Relaxed structures: F-43m SiGe(110) on Fm-3m Ar(100)

6 cells of SiGe(110) on 10 of Ar(100), with [1-10] along [01-2]; the film is strained by +4.7% and −1.3% in the plane and −1.2% along its normal. The learned potential PET-MAD placed the film on the substrate, for up to three pairs of terminations. DFT then relaxed up to 6 Å on each side of the interface, with the rest of the substrate held and the rest of the film rigid, and the same atoms of each slab alone.

The interface (Ar70Ge72H12Si72), relaxed in r2SCAN+rVV10:
226
Lattice="3.6603 10.981 0 -10.981 3.6603 0 0 0 56" pbc="T T F"
Ar -7.377 3.652 6.801
Ar -3.716 3.652 6.801
Ar -0.056 3.652 6.801
Ar -7.377 7.312 6.801
Ar -3.716 7.312 6.801
Ar -0.056 7.312 6.801
Ar -7.377 10.973 6.801
Ar -3.716 10.973 6.801
Ar -0.056 10.973 6.801
Ar 3.604 10.973 6.801
Ar -1.859 1.823 9.54
Ar -9.18 5.484 9.54
Ar -5.52 5.484 9.54
Ar -1.859 5.484 9.54
Ar 1.801 5.484 9.54
Ar -5.52 9.144 9.54
Ar -1.859 9.144 9.54
Ar 1.801 9.144 9.54
Ar -5.52 12.804 9.54
Ar -1.859 12.804 9.54
Ar 0 0 12.268
Ar -7.321 3.66 12.268
Ar -3.66 3.66 12.268
Ar 0 3.66 12.268
Ar -7.321 7.321 12.268
Ar -3.66 7.321 12.268
Ar 0 7.321 12.268
Ar -7.321 10.981 12.268
Ar -3.66 10.981 12.268
Ar 0 10.981 12.268
Ar -5.49 1.83 14.856
Ar -1.83 1.83 14.856
Ar -9.151 5.49 14.856
Ar -5.491 5.49 14.856
Ar -1.83 5.49 14.856
Ar 1.83 5.49 14.856
Ar -5.491 9.151 14.856
Ar -1.83 9.151 14.856
Ar 1.83 9.151 14.856
Ar -5.491 12.811 14.856
Ar 0 0 17.445
Ar -7.321 3.66 17.445
Ar -3.66 3.66 17.445
Ar 0 3.66 17.445
Ar -7.321 7.321 17.445
Ar -3.66 7.321 17.445
Ar 0 7.321 17.445
Ar -7.321 10.981 17.445
Ar -3.66 10.981 17.445
Ar 0 10.981 17.445
Ar 1.802 9.106 19.98
Ar -1.911 1.786 20.078
Ar -5.407 5.508 20.101
Ar -1.846 9.129 20.129
Ar -9.138 5.662 20.18
Ar -5.547 9.321 20.216
Ar -1.915 12.821 20.191
Ar -1.686 5.445 20.3
Ar -5.579 13.076 20.555
Ar -9.027 9.157 21.19
Ar -3.711 3.575 22.848
Ar -3.742 7.355 22.76
Ar 0.01 10.784 22.794
Ar -3.571 11.011 22.922
Ar -0.262 1.651 23.218
Ar -7.974 12.183 23.169
Ar -6.91 5.745 23.424
Ar -0.336 6.891 23.713
Ar -6.43 9.285 24.425
Ar -5.047 13.853 24.511
Ge -9.358 7.408 26.325
Ge -5.111 1.937 26.42
Ge -3.933 5.604 26.433
Ge -2.676 9.246 26.423
Si 1.628 9.854 26.422
Ge -0.16 0.155 27.122
Ge 2.378 7.695 27.079
Si -0.197 2.479 27.208
Si -5.647 4.138 27.195
Si 0.948 5.868 27.198
Si -4.42 7.801 27.207
Si -3.161 11.449 27.183
Si -3.942 1.529 28.536
Si -8.29 7.061 28.53
Si -1.486 8.883 28.534
Ge -2.022 2.974 28.634
Si -9.358 3.329 28.61
Ge -7.463 4.789 28.569
Si -2.806 5.24 28.565
Ge -0.812 6.574 28.624
Ge -6.263 8.383 28.573
Ge 0.529 10.228 28.594
Si -6.908 10.685 28.602
Ge -4.957 12.048 28.602
Ge -5.26 1.991 30.517
Si -0.566 2.461 30.525
Ge -10.785 3.826 30.531
Si -6.052 4.282 30.523
Ge -4.084 5.661 30.544
Si 0.651 6.109 30.522
Ge -9.56 7.486 30.527
Si -4.831 7.945 30.525
Ge -2.82 9.301 30.516
Si 1.884 9.772 30.529
Ge -8.343 11.148 30.528
Si -3.569 11.588 30.55
Si -3.912 1.536 32.468
Ge -1.93 2.908 32.468
Si -9.403 3.366 32.468
Ge -7.42 4.738 32.468
Si -2.692 5.196 32.468
Ge -0.709 6.569 32.468
Si -8.182 7.026 32.468
Ge -6.2 8.399 32.468
Si -1.472 8.856 32.468
Ge 0.511 10.229 32.468
Si -6.962 10.686 32.468
Ge -4.98 12.059 32.468
Ge -5.285 1.993 34.399
Si -0.557 2.451 34.399
Ge -10.775 3.823 34.399
Si -6.047 4.281 34.399
Ge -4.065 5.654 34.399
Si 0.663 6.111 34.399
Ge -9.555 7.484 34.399
Si -4.827 7.941 34.399
Ge -2.845 9.314 34.399
Si 1.883 9.771 34.399
Ge -8.335 11.144 34.399
Si -3.607 11.602 34.399
Si -3.912 1.536 36.331
Ge -1.93 2.908 36.331
Si -9.403 3.366 36.331
Ge -7.42 4.738 36.331
Si -2.692 5.196 36.331
Ge -0.709 6.569 36.331
Si -8.182 7.026 36.331
Ge -6.2 8.399 36.331
Si -1.472 8.856 36.331
Ge 0.511 10.229 36.331
Si -6.962 10.686 36.331
Ge -4.98 12.059 36.331
Ge -5.285 1.993 38.262
Si -0.557 2.451 38.262
Ge -10.775 3.823 38.262
Si -6.047 4.281 38.262
Ge -4.065 5.654 38.262
Si 0.663 6.111 38.262
Ge -9.555 7.484 38.262
Si -4.827 7.941 38.262
Ge -2.845 9.314 38.262
Si 1.883 9.771 38.262
Ge -8.335 11.144 38.262
Si -3.607 11.602 38.262
Si -3.912 1.536 40.194
Ge -1.93 2.908 40.194
Si -9.403 3.366 40.194
Ge -7.42 4.738 40.194
Si -2.692 5.196 40.194
Ge -0.709 6.569 40.194
Si -8.182 7.026 40.194
Ge -6.2 8.399 40.194
Si -1.472 8.856 40.194
Ge 0.511 10.229 40.194
Si -6.962 10.686 40.194
Ge -4.98 12.059 40.194
Ge -5.285 1.993 42.125
Si -0.557 2.451 42.125
Ge -10.775 3.823 42.125
Si -6.047 4.281 42.125
Ge -4.065 5.654 42.125
Si 0.663 6.111 42.125
Ge -9.555 7.484 42.125
Si -4.827 7.941 42.125
Ge -2.845 9.314 42.125
Si 1.883 9.771 42.125
Ge -8.335 11.144 42.125
Si -3.607 11.602 42.125
Si -3.913 1.538 44.058
Ge -1.928 2.908 44.053
Si -9.404 3.368 44.058
Ge -7.419 4.738 44.053
Si -2.693 5.198 44.058
Ge -0.708 6.569 44.053
Si -8.184 7.028 44.058
Ge -6.199 8.399 44.053
Si -1.473 8.858 44.058
Ge 0.512 10.229 44.053
Si -6.964 10.688 44.058
Ge -4.978 12.059 44.053
Ge -5.289 1.997 45.983
Si -0.55 2.451 45.984
Ge -10.78 3.827 45.983
Si -6.04 4.282 45.984
Ge -4.069 5.657 45.983
Si 0.67 6.112 45.984
Ge -9.56 7.487 45.983
Si -4.82 7.942 45.984
Ge -2.849 9.317 45.983
Si 1.89 9.772 45.984
Ge -8.34 11.148 45.983
Si -3.6 11.602 45.984
Ge -1.962 2.922 47.849
Ge -7.452 4.752 47.849
Ge -0.742 6.582 47.849
Ge -6.232 8.412 47.849
Ge 0.478 10.242 47.849
Ge -5.012 12.072 47.849
Si -3.889 1.532 47.867
Si -9.379 3.362 47.867
Si -2.669 5.192 47.867
Si -8.159 7.022 47.867
Si -1.449 8.853 47.867
Si -6.939 10.683 47.867
H -4.653 1.789 49.124
H -1.184 2.66 49.15
H -10.143 3.619 49.124
H -6.674 4.49 49.15
H -3.433 5.449 49.124
H 0.036 6.32 49.15
H -8.923 7.279 49.124
H -5.454 8.15 49.15
H -2.212 9.11 49.124
H 1.256 9.981 49.15
H -7.703 10.94 49.124
H -4.234 11.811 49.15

The strained slab of F-43m SiGe(110) alone (Ge72H12Si72), relaxed in r2SCAN+rVV10:
156
Lattice="3.6603 10.981 0 -10.981 3.6603 0 0 0 35.84" pbc="T T F"
Ge -5.176 1.957 6.625
Ge -10.666 3.787 6.625
Ge -3.956 5.618 6.625
Ge -9.446 7.448 6.625
Ge -2.736 9.278 6.625
Ge -8.226 11.108 6.625
Si -0.188 2.328 7.374
Si -5.678 4.158 7.374
Si 1.032 5.988 7.374
Si -4.458 7.819 7.374
Si 2.253 9.648 7.375
Si -3.238 11.479 7.373
Si -3.954 1.55 8.696
Ge -2.007 2.934 8.726
Si -9.444 3.38 8.696
Ge -7.497 4.764 8.727
Si -2.734 5.21 8.696
Ge -0.787 6.595 8.726
Si -8.224 7.04 8.696
Ge -6.277 8.425 8.726
Si -1.514 8.87 8.695
Ge 0.433 10.255 8.727
Si -7.004 10.701 8.696
Ge -5.057 12.085 8.726
Si -0.545 2.447 10.65
Si 0.675 6.106 10.65
Si -4.815 7.938 10.65
Si 1.895 9.768 10.65
Si -3.596 11.598 10.65
Ge -5.275 1.989 10.657
Ge -10.765 3.821 10.657
Si -6.035 4.277 10.65
Ge -4.055 5.651 10.657
Ge -9.544 7.48 10.657
Ge -2.834 9.311 10.657
Ge -8.325 11.14 10.657
Si -3.908 1.534 12.593
Ge -1.926 2.907 12.593
Si -9.399 3.364 12.593
Ge -7.416 4.737 12.593
Si -2.688 5.195 12.593
Ge -0.705 6.567 12.593
Si -8.178 7.025 12.593
Ge -6.196 8.397 12.593
Si -1.468 8.855 12.593
Ge 0.515 10.228 12.593
Si -6.958 10.685 12.593
Ge -4.976 12.058 12.593
Ge -5.281 1.992 14.525
Si -0.553 2.449 14.525
Ge -10.771 3.822 14.525
Si -6.043 4.28 14.525
Ge -4.061 5.652 14.525
Si 0.667 6.11 14.525
Ge -9.551 7.482 14.525
Si -4.823 7.94 14.525
Ge -2.841 9.312 14.525
Si 1.887 9.77 14.525
Ge -8.331 11.143 14.525
Si -3.603 11.6 14.525
Si -3.908 1.534 16.456
Ge -1.926 2.907 16.456
Si -9.399 3.364 16.456
Ge -7.416 4.737 16.456
Si -2.688 5.195 16.456
Ge -0.705 6.567 16.456
Si -8.178 7.025 16.456
Ge -6.196 8.397 16.456
Si -1.468 8.855 16.456
Ge 0.515 10.228 16.456
Si -6.958 10.685 16.456
Ge -4.976 12.058 16.456
Ge -5.281 1.992 18.387
Si -0.553 2.449 18.387
Ge -10.771 3.822 18.387
Si -6.043 4.28 18.387
Ge -4.061 5.652 18.387
Si 0.667 6.11 18.387
Ge -9.551 7.482 18.387
Si -4.823 7.94 18.387
Ge -2.841 9.312 18.387
Si 1.887 9.77 18.387
Ge -8.331 11.143 18.387
Si -3.603 11.6 18.387
Si -3.908 1.534 20.319
Ge -1.926 2.907 20.319
Si -9.399 3.364 20.319
Ge -7.416 4.737 20.319
Si -2.688 5.195 20.319
Ge -0.705 6.567 20.319
Si -8.178 7.025 20.319
Ge -6.196 8.397 20.319
Si -1.468 8.855 20.319
Ge 0.515 10.228 20.319
Si -6.958 10.685 20.319
Ge -4.976 12.058 20.319
Ge -5.281 1.992 22.25
Si -0.553 2.449 22.25
Ge -10.771 3.822 22.25
Si -6.043 4.28 22.25
Ge -4.061 5.652 22.25
Si 0.667 6.11 22.25
Ge -9.551 7.482 22.25
Si -4.823 7.94 22.25
Ge -2.841 9.312 22.25
Si 1.887 9.77 22.25
Ge -8.331 11.143 22.25
Si -3.603 11.6 22.25
Si -3.909 1.536 24.183
Ge -1.924 2.907 24.178
Si -9.4 3.367 24.183
Ge -7.415 4.737 24.178
Si -2.689 5.197 24.183
Ge -0.704 6.567 24.178
Si -8.18 7.027 24.183
Ge -6.195 8.397 24.178
Si -1.469 8.857 24.183
Ge 0.516 10.228 24.178
Si -6.96 10.687 24.183
Ge -4.974 12.058 24.178
Ge -5.285 1.996 26.109
Si -0.546 2.45 26.109
Ge -10.776 3.826 26.109
Si -6.036 4.28 26.109
Ge -4.065 5.656 26.109
Si 0.674 6.111 26.109
Ge -9.556 7.486 26.109
Si -4.816 7.941 26.109
Ge -2.845 9.316 26.109
Si 1.894 9.771 26.109
Ge -8.336 11.146 26.109
Si -3.596 11.601 26.109
Si -3.885 1.531 27.992
Ge -1.958 2.92 27.974
Si -9.375 3.361 27.992
Ge -7.448 4.751 27.974
Si -2.665 5.191 27.992
Ge -0.738 6.581 27.974
Si -8.155 7.021 27.992
Ge -6.228 8.411 27.974
Si -1.445 8.851 27.992
Ge 0.482 10.241 27.974
Si -6.935 10.681 27.992
Ge -5.008 12.071 27.974
H -4.649 1.788 29.249
H -10.139 3.618 29.249
H -3.429 5.448 29.249
H -8.919 7.278 29.249
H -2.208 9.108 29.249
H -7.699 10.938 29.249
H -1.18 2.659 29.275
H -6.67 4.489 29.275
H 0.04 6.319 29.275
H -5.45 8.149 29.275
H 1.26 9.979 29.275
H -4.23 11.809 29.275
